Relaxed point defects in RbInO2 (R-3m)

Each is one defect in a periodic cell, named by the atoms that it adds and removes. Nearby atoms may have rearranged, and its site needn't be the most stable one. Unless it was free, the lattice is the bulk crystal's, which may come from another functional.

In in place of one O atom (In13O23Rb12, charge -2, atomic moments summing to 0.8 μB), loosely relaxed in r2SCAN:
48
Lattice="-6.691 1.9315 -6.3998 -1.6727 -6.7603 -6.3998 -8.3637 0.9658 6.3998" pbc="T T T"
In -8.34 -2.708 -9.651
O -4.788 -4.778 -8.431
O -6.534 -1.761 -8.433
In -8.401 -4.849 -8.245
Rb -8.406 -1.066 -6.498
Rb -13.432 -3.85 -6.431
Rb -6.746 1.898 -6.298
Rb -10.294 -3.739 -6.207
Rb -6.419 -3.708 -6.234
O -3.525 -5.699 -4.527
O -14.903 -2.8 -4.454
O -6.707 -0.208 -4.531
O -6.748 -5.801 -4.369
O -8.399 -2.948 -4.371
O -10.12 -0.048 -4.389
O -11.728 -2.878 -4.26
O -4.954 -2.861 -4.329
O -13.374 -0.024 -4.261
In -8.54 0.859 -3.318
In -11.647 -4.832 -3.152
In -8.342 -4.818 -3.228
In -5.013 -4.833 -3.228
In -10.055 -1.987 -3.197
In -13.384 -1.932 -3.152
In -6.691 -1.927 -3.229
In -3.35 -1.935 -3.189
In -4.844 0.89 -3.245
In -11.766 0.976 -3.197
O -9.993 -3.917 -2.065
O -6.7 -3.869 -2.122
O -3.472 -3.766 -2.083
O -8.431 -1.196 -2.1
O -4.996 -1.129 -2.079
O -1.668 -0.964 -2.065
O -11.661 -0.938 -2.078
O -10.269 1.988 -2.099
Rb -3.446 0.01 -0.094
Rb -9.928 0.062 -0.108
Rb -8.377 -2.942 -0.034
Rb -5.076 -2.932 -0.018
Rb -11.597 -2.819 -0.015
Rb -13.26 0.058 -0.013
Rb -6.705 -0.282 0.191
O -9.988 -1.843 2.059
O -11.61 0.965 2.061
O -8.366 0.963 2.083
In -8.335 -0.913 3.248
O -6.715 0.063 4.336

In in place of one O atom (In13O23Rb12, charge +4, atomic moments summing to 0.7 μB), loosely relaxed in r2SCAN:
48
Lattice="-6.691 1.9315 -6.3998 -1.6727 -6.7603 -6.3998 -8.3637 0.9658 6.3998" pbc="T T T"
O -9.868 -3.983 -10.463
O -6.885 -3.975 -10.421
In -8.29 -2.362 -9.687
In -8.436 -4.869 -9.152
O -4.955 -4.841 -8.458
O -9.992 -1.914 -8.506
O -6.67 -1.873 -8.457
Rb -13.406 -3.856 -6.43
Rb -8.35 -0.945 -6.398
Rb -10.085 -3.806 -6.28
Rb -6.648 -3.84 -6.272
O -10.314 -0.161 -4.473
O -6.639 -5.812 -4.295
O -11.796 -2.955 -4.291
O -5.003 -2.888 -4.274
O -8.351 -2.844 -4.295
O -6.71 0.206 -4.063
In -8.91 0.647 -3.316
In -4.518 0.762 -3.286
In -11.567 -4.854 -3.201
In -8.304 -4.795 -3.194
In -5.033 -4.826 -3.156
In -10.122 -2.06 -3.199
In -6.695 -1.947 -3.155
In -3.34 -1.928 -3.224
In -11.862 0.956 -3.199
In -13.356 -1.916 -3.126
O -10.003 -3.885 -2.062
O -6.672 -3.854 -2.085
O -11.703 -0.963 -2.084
O -8.402 -1 -2.112
O -1.678 -0.97 -2.119
O -4.979 -0.936 -2.105
O -10.081 1.913 -2.112
O -13.384 1.97 -2.062
Rb -5.082 -2.936 -0.063
Rb -9.972 0.037 -0.083
Rb -11.697 -2.888 -0.008
Rb -8.368 -2.923 -0.028
Rb -13.367 0.007 -0.007
Rb -3.32 0.001 0.004
Rb -6.666 -0.073 0.119
O -10.012 -1.713 1.932
O -11.507 0.879 1.934
O -6.784 -1.976 2.11
O -8.266 1.022 2.072
In -8.314 -0.83 3.2
Rb -8.371 0.962 6.38

In in place of one Rb atom (In13O24Rb11, charge +2), loosely relaxed in r2SCAN:
48
Lattice="-6.691 1.9315 -6.3998 -1.6727 -6.7603 -6.3998 -8.3637 0.9658 6.3998" pbc="T T T"
In -8.352 -2.917 -9.748
O -8.356 -4.825 -8.639
O -5.093 -4.773 -8.576
O -6.681 -2.022 -8.577
Rb -8.394 -1.088 -6.451
Rb -13.263 -3.899 -6.354
Rb -10.021 -3.895 -6.404
Rb -6.745 -3.894 -6.433
O -3.103 -5.914 -4.758
O -15.235 -3.004 -4.696
O -6.671 0.251 -4.741
O -10.01 0.012 -4.4
O -5.109 -2.951 -4.32
O -6.789 -5.817 -4.193
O -8.431 -2.969 -4.196
O -11.633 -2.906 -4.198
O -13.353 0.074 -4.194
In -8.301 0.999 -3.387
In -5.027 0.982 -3.345
In -5.117 -4.817 -3.175
In -6.73 -2.017 -3.18
In -3.425 -1.978 -3.229
In -13.306 -1.887 -3.177
In -10 -1.845 -3.227
In -11.61 0.951 -3.233
In -11.701 -4.844 -3.057
In -8.425 -4.862 -3.014
O -3.375 -3.939 -2.212
O -5.096 -0.958 -2.208
O -8.299 -0.894 -2.209
O -9.94 1.951 -2.213
O -11.619 -0.912 -2.087
O -6.716 -3.875 -2.008
O -10.058 -4.117 -1.66
O -1.484 -0.854 -1.697
O -13.625 2.05 -1.647
Rb -3.469 0.035 -0.052
Rb -5.019 -2.898 -0.005
Rb -11.758 -2.812 -0.006
Rb -8.334 -2.778 0.045
Rb -13.333 -0.083 -0.004
Rb -9.984 0.03 0.03
Rb -6.71 0.03 -0.001
O -10.047 -1.841 2.176
O -11.635 0.909 2.175
O -8.372 0.962 2.239
In -8.374 -0.948 3.345
In -8.362 0.965 6.394

One Rb vacancy (In23O46Rb22, charge -1), relaxed in r2SCAN:
91
Lattice="-10.0364 1.9315 -6.3998 -8.3637 -8.6918 0 -10.0364 3.863 6.3998" pbc="T T T"
O -20.085 -5.792 -4.26
O -16.72 -5.791 -4.261
O -18.402 -2.899 -4.306
O -15.063 -2.899 -4.314
O -11.713 -2.889 -4.317
O -13.387 -0.001 -4.307
O -10.038 -0.014 -4.258
In -21.746 -4.83 -3.183
In -18.402 -4.845 -3.201
In -15.058 -4.829 -3.186
In -11.71 -4.829 -3.205
In -20.073 -1.935 -3.195
In -16.731 -1.935 -3.196
In -13.383 -1.93 -3.199
In -10.037 -1.932 -3.182
In -15.055 0.968 -3.197
In -11.7 0.971 -3.198
In -8.374 0.971 -3.199
In -5.018 0.966 -3.199
O -15.043 -6.767 -2.068
O -11.708 -6.758 -2.093
O -23.427 -3.858 -2.081
O -20.076 -3.852 -2.065
O -16.731 -3.852 -2.067
O -13.38 -3.864 -2.08
O -10.035 -3.873 -2.081
O -21.746 -0.962 -2.084
O -18.403 -0.958 -2.081
O -15.06 -0.965 -2.08
O -11.721 -0.976 -2.064
O -8.35 -0.976 -2.063
O -5.006 -0.969 -2.081
O -16.736 1.939 -2.084
O -13.396 1.926 -2.064
O -10.038 1.929 -2.051
Rb -9.955 -5.935 -0.001
Rb -6.763 -5.927 0.001
Rb -16.718 -5.799 -0.001
Rb -13.346 -5.815 0.002
Rb -25.244 -2.891 0.001
Rb -21.789 -2.884 0.004
Rb -18.411 -2.885 0.001
Rb -15.052 -2.894 0.001
Rb -11.688 -2.933 0.006
Rb -8.35 -2.936 0.002
Rb -5.004 -2.913 -0.002
Rb -23.433 0.016 0.003
Rb -20.086 0.039 -0.001
Rb -16.749 0.036 -0.005
Rb -13.385 -0.003 0
Rb -10.025 -0.012 0.001
Rb -6.647 -0.013 -0.003
Rb -3.192 -0.005 0
Rb -15.09 2.919 -0.001
Rb -11.719 2.902 0.003
Rb -21.673 3.03 0
Rb -18.482 3.038 0.002
O -18.398 -4.826 2.052
O -15.04 -4.823 2.066
O -11.701 -4.836 2.086
O -23.431 -1.928 2.082
O -20.086 -1.921 2.064
O -16.716 -1.921 2.065
O -13.376 -1.932 2.081
O -10.033 -1.939 2.083
O -6.69 -1.935 2.085
O -18.401 0.976 2.082
O -15.057 0.967 2.081
O -11.706 0.956 2.068
O -8.361 0.955 2.067
O -5.009 0.961 2.083
O -16.729 3.861 2.095
O -13.394 3.87 2.069
In -20.062 -3.868 3.2
In -16.737 -3.868 3.199
In -13.381 -3.865 3.198
In -18.399 -0.965 3.183
In -15.053 -0.967 3.2
In -11.705 -0.962 3.197
In -8.364 -0.961 3.196
In -16.727 1.933 3.206
In -13.378 1.932 3.187
In -10.034 1.948 3.203
In -6.691 1.933 3.184
O -18.398 -2.883 4.259
O -15.05 -2.895 4.308
O -16.723 -0.008 4.318
O -13.373 0.002 4.315
O -10.034 0.002 4.307
O -11.717 2.894 4.262
O -8.352 2.895 4.261
